Relaxed point defects in FeCo2B (Pnma)

Each is one defect in a periodic cell, named by the atoms that it adds and removes. Nearby atoms may have rearranged, and its site needn't be the most stable one. Unless it was free, the lattice is the bulk crystal's, which may come from another functional.

Os in place of one Fe atom (B24Co48Fe23Os, net moment 132.1 μB), relaxed in r2SCAN:
96
Lattice="-5.2559 -6.5226 -4.4399 -5.2559 6.5226 -4.4399 0 0 -13.3196" pbc="T T T"
Fe -7.985 -1.636 -19.436
Co -9.563 0.331 -19.305
Co -6.949 0.341 -18.456
Co -6.949 2.921 -18.456
Co -6.963 -3.589 -18.438
B -8.476 1.631 -18.114
B -7.307 -1.618 -17.404
Os -5.152 -4.892 -17.184
Fe -5.154 1.631 -17.226
Co -8.833 -0.338 -17.073
Co -6.199 -2.85 -16.218
Co -6.203 -0.323 -16.23
Co -6.203 3.585 -16.23
Fe -7.788 1.631 -16.085
B -4.667 -1.588 -15.885
B -4.667 4.849 -15.885
B -5.845 -4.892 -15.158
B -5.841 1.631 -15.197
Fe -7.999 -1.616 -14.989
Fe -2.729 -1.625 -14.996
Co -4.307 -3.592 -14.865
Co -9.577 0.346 -14.85
Co -4.317 0.345 -14.848
Co -4.317 2.917 -14.848
Co -6.951 -3.599 -14.015
Co -6.943 0.346 -14.009
Co -1.707 0.328 -13.998
Co -6.943 2.915 -14.009
Fe -5.359 -1.626 -13.859
Fe -5.359 4.888 -13.859
B -8.474 1.631 -13.673
B -3.224 1.631 -13.672
B -7.298 -1.64 -12.969
B -2.051 -1.643 -12.964
Fe -5.161 -4.892 -12.788
Fe -5.155 1.631 -12.772
Co -3.577 -2.923 -12.633
Co -8.817 -0.348 -12.642
Co -3.575 -0.34 -12.623
Co -3.575 3.601 -12.623
Co -6.195 -2.924 -11.792
Co -0.943 -0.411 -11.778
Co -6.2 -0.343 -11.789
Co -6.2 3.604 -11.789
Fe -7.778 1.631 -11.652
Fe -2.534 1.631 -11.642
B -4.675 -1.632 -11.459
B -4.675 4.893 -11.459
B -5.843 -4.892 -10.754
B -5.846 1.631 -10.745
Fe -7.98 -1.639 -10.56
Fe -2.743 -1.645 -10.549
Co -4.321 -3.607 -10.41
Co -9.539 0.316 -10.428
Co -4.323 0.341 -10.408
Co -4.323 2.92 -10.408
Co -6.935 -3.608 -9.57
Co -6.947 0.344 -9.567
Co -1.695 0.338 -9.575
Co -6.947 2.917 -9.567
Fe -5.358 -1.634 -9.429
Fe -5.358 4.895 -9.429
B -8.492 1.631 -9.216
B -3.215 1.631 -9.235
B -7.284 -1.66 -8.531
B -2.042 -1.622 -8.529
Fe -5.146 -4.892 -8.31
Fe -5.153 1.631 -8.333
Co -3.561 -2.914 -8.202
Co -8.81 -0.4 -8.187
Co -3.571 -0.337 -8.192
Co -3.571 3.598 -8.192
Co -6.193 -0.348 -7.357
Co -0.939 -0.337 -7.352
Co -6.193 3.609 -7.357
Co -6.187 -2.926 -7.343
Fe -7.776 1.631 -7.203
Fe -2.524 1.631 -7.206
B -4.663 -1.632 -7.021
B -4.663 4.893 -7.021
B -5.846 1.631 -6.309
B -5.821 -4.892 -6.244
Fe -2.724 -1.622 -6.12
Co -4.283 -3.577 -5.988
Co -4.317 0.344 -5.975
Co -4.317 2.917 -5.975
Co -1.679 0.346 -5.13
Fe -5.363 -1.615 -4.994
Fe -5.363 4.876 -4.994
B -3.208 1.631 -4.795
B -2.028 -1.601 -4.091
Co -3.562 -0.321 -3.755
Co -3.562 3.582 -3.755
Co -3.554 -2.862 -3.747
Co -0.931 -0.335 -2.903
Fe -2.507 1.631 -2.761

Os in place of one Co atom (B24Co47Fe24Os, net moment 133.2 μB), relaxed in r2SCAN:
96
Lattice="-5.2559 -6.5226 -4.4399 -5.2559 6.5226 -4.4399 0 0 -13.3196" pbc="T T T"
Fe -7.95 -1.688 -19.451
Os -9.579 0.354 -19.291
Co -6.944 0.34 -18.453
Co -6.928 2.932 -18.457
Co -6.931 -3.615 -18.442
B -8.451 1.678 -18.063
B -7.291 -1.632 -17.406
Fe -5.154 -4.893 -17.238
Fe -5.155 1.627 -17.219
Co -8.806 -0.359 -17.024
Co -6.199 -2.917 -16.227
Co -6.201 -0.336 -16.227
Co -6.199 3.598 -16.227
Fe -7.781 1.635 -16.053
B -4.676 -1.616 -15.896
B -4.674 4.887 -15.891
B -5.872 -4.839 -15.202
B -5.838 1.625 -15.188
Fe -7.986 -1.625 -14.983
Fe -2.729 -1.626 -15.015
Co -4.314 0.34 -14.852
Co -4.313 2.91 -14.853
Co -4.306 -3.545 -14.847
Co -9.578 0.344 -14.835
Co -6.95 -3.589 -13.997
Co -6.942 0.344 -14.005
Co -1.698 0.34 -14.033
Co -6.947 2.914 -14.004
Fe -5.359 -1.619 -13.858
Fe -5.375 4.832 -13.834
B -8.47 1.63 -13.666
B -3.212 1.627 -13.675
B -7.296 -1.63 -12.957
B -2.05 -1.648 -12.999
Fe -5.148 1.634 -12.777
Fe -5.155 -4.855 -12.711
Co -3.56 -2.918 -12.614
Co -8.817 -0.34 -12.629
Co -3.564 -0.342 -12.633
Co -3.557 3.595 -12.626
Co -6.201 -2.902 -11.771
Co -0.995 -0.362 -11.835
Co -6.188 -0.334 -11.792
Co -6.197 3.598 -11.781
Fe -7.776 1.631 -11.644
Fe -2.537 1.631 -11.645
B -4.665 -1.623 -11.453
B -4.667 4.88 -11.442
B -5.845 -4.885 -10.715
B -5.834 1.637 -10.747
Fe -7.989 -1.622 -10.547
Fe -2.731 -1.628 -10.544
Co -4.317 -3.597 -10.4
Co -9.57 0.344 -10.421
Co -4.31 0.345 -10.411
Co -4.314 2.924 -10.402
Co -6.948 -3.599 -9.565
Co -6.926 0.343 -9.579
Co -1.682 0.346 -9.569
Co -6.941 2.921 -9.566
Fe -5.352 -1.624 -9.423
Fe -5.357 4.893 -9.419
B -8.461 1.623 -9.25
B -3.21 1.63 -9.231
B -7.286 -1.65 -8.53
B -2.047 -1.631 -8.51
Fe -5.151 -4.896 -8.336
Fe -5.145 1.633 -8.331
Co -3.566 -2.919 -8.186
Co -8.797 -0.357 -8.226
Co -3.562 -0.337 -8.189
Co -3.566 3.606 -8.181
Co -6.178 -2.93 -7.354
Co -6.196 -0.345 -7.353
Co -6.182 3.611 -7.353
Co -0.929 -0.339 -7.35
Fe -2.52 1.631 -7.202
Fe -7.736 1.654 -7.25
B -4.666 -1.627 -7.012
B -4.664 4.9 -7.015
B -5.837 -4.89 -6.313
B -5.834 1.63 -6.299
Fe -2.728 -1.629 -6.115
Co -4.309 -3.601 -5.971
Co -4.318 0.338 -5.97
Co -4.311 2.919 -5.972
Co -1.69 0.338 -5.133
Fe -5.357 -1.63 -4.982
Fe -5.354 4.894 -4.992
B -3.212 1.627 -4.8
B -2.041 -1.626 -4.088
Co -3.57 -2.914 -3.758
Co -3.567 -0.337 -3.753
Co -3.575 3.595 -3.754
Co -0.934 -0.337 -2.916
Fe -2.523 1.634 -2.772

Os in place of one B atom (B23Co48Fe24Os, net moment 134.2 μB), relaxed in r2SCAN:
96
Lattice="-5.2559 -6.5226 -4.4399 -5.2559 6.5226 -4.4399 0 0 -13.3196" pbc="T T T"
Fe -8.042 -1.663 -19.456
Co -9.688 0.326 -19.329
Co -6.983 -3.631 -18.466
Co -6.609 -0.119 -18.479
Co -6.609 3.38 -18.479
Os -8.006 1.631 -18.206
B -7.289 -1.733 -17.423
Fe -5.169 -4.892 -17.244
Fe -5.226 1.631 -17.238
Co -8.777 -0.407 -17.078
Co -6.266 -2.956 -16.225
Co -6.22 -0.383 -16.181
Co -6.22 3.644 -16.181
B -4.707 -1.669 -15.914
B -4.707 4.93 -15.914
Fe -7.841 1.631 -15.835
B -5.899 -4.892 -15.2
B -5.87 1.631 -15.193
Fe -8.005 -1.638 -14.973
Fe -2.786 -1.598 -15.016
Co -4.432 -3.587 -14.889
Co -4.346 0.356 -14.861
Co -4.346 2.905 -14.861
Co -9.597 0.328 -14.849
Co -6.974 -3.609 -13.984
Co -6.94 0.326 -13.965
Co -1.727 0.37 -14.026
Co -6.94 2.935 -13.965
Fe -5.364 -1.637 -13.864
Fe -5.364 4.899 -13.864
B -8.479 1.631 -13.668
B -3.249 1.631 -13.654
B -7.302 -1.632 -12.956
B -2.033 -1.528 -12.983
Fe -5.142 -4.892 -12.798
Fe -5.176 1.631 -12.772
Co -3.521 -2.854 -12.638
Co -8.831 -0.345 -12.636
Co -3.6 -0.315 -12.623
Co -3.6 3.576 -12.623
Co -6.204 -2.926 -11.783
Co -6.187 -0.353 -11.78
Co -1.01 -0.305 -11.785
Co -6.187 3.614 -11.78
Fe -7.754 1.631 -11.677
Fe -2.573 1.631 -11.621
B -4.669 -1.635 -11.462
B -4.669 4.896 -11.462
B -5.842 1.631 -10.755
B -5.859 -4.892 -10.745
Fe -7.988 -1.634 -10.558
Fe -2.749 -1.623 -10.534
Co -9.538 0.383 -10.466
Co -4.342 -3.589 -10.409
Co -4.338 0.343 -10.389
Co -4.338 2.918 -10.389
Co -6.973 -3.606 -9.569
Co -6.933 0.343 -9.597
Co -6.933 2.919 -9.597
Co -1.718 0.347 -9.544
Fe -5.376 -1.632 -9.435
Fe -5.376 4.894 -9.435
B -8.46 1.631 -9.287
B -3.243 1.631 -9.219
B -7.306 -1.658 -8.529
B -2.046 -1.629 -8.516
Fe -5.165 -4.892 -8.351
Co -3.575 -2.916 -8.196
Co -3.582 -0.358 -8.188
Co -8.769 -0.303 -8.173
Fe -5.141 1.631 -8.245
Co -3.582 3.62 -8.188
Co -6.168 -0.374 -7.417
Fe -7.703 1.631 -7.367
Co -6.168 3.635 -7.417
Co -6.205 -2.936 -7.349
Co -0.948 -0.335 -7.343
Fe -2.525 1.631 -7.216
B -4.676 -1.645 -6.977
B -4.676 4.906 -6.977
B -5.854 -4.892 -6.334
Fe -2.733 -1.627 -6.118
B -5.966 1.631 -6.11
Co -4.282 -3.644 -6.026
Co -4.309 0.329 -5.99
Co -4.309 2.933 -5.99
Co -1.717 0.345 -5.129
Fe -5.246 -1.86 -4.898
Fe -5.246 5.121 -4.898
B -3.254 1.631 -4.796
B -2.05 -1.603 -4.089
Co -3.609 -0.345 -3.765
Co -3.609 3.606 -3.765
Co -3.514 -2.959 -3.733
Co -0.949 -0.325 -2.909
Fe -2.551 1.631 -2.782
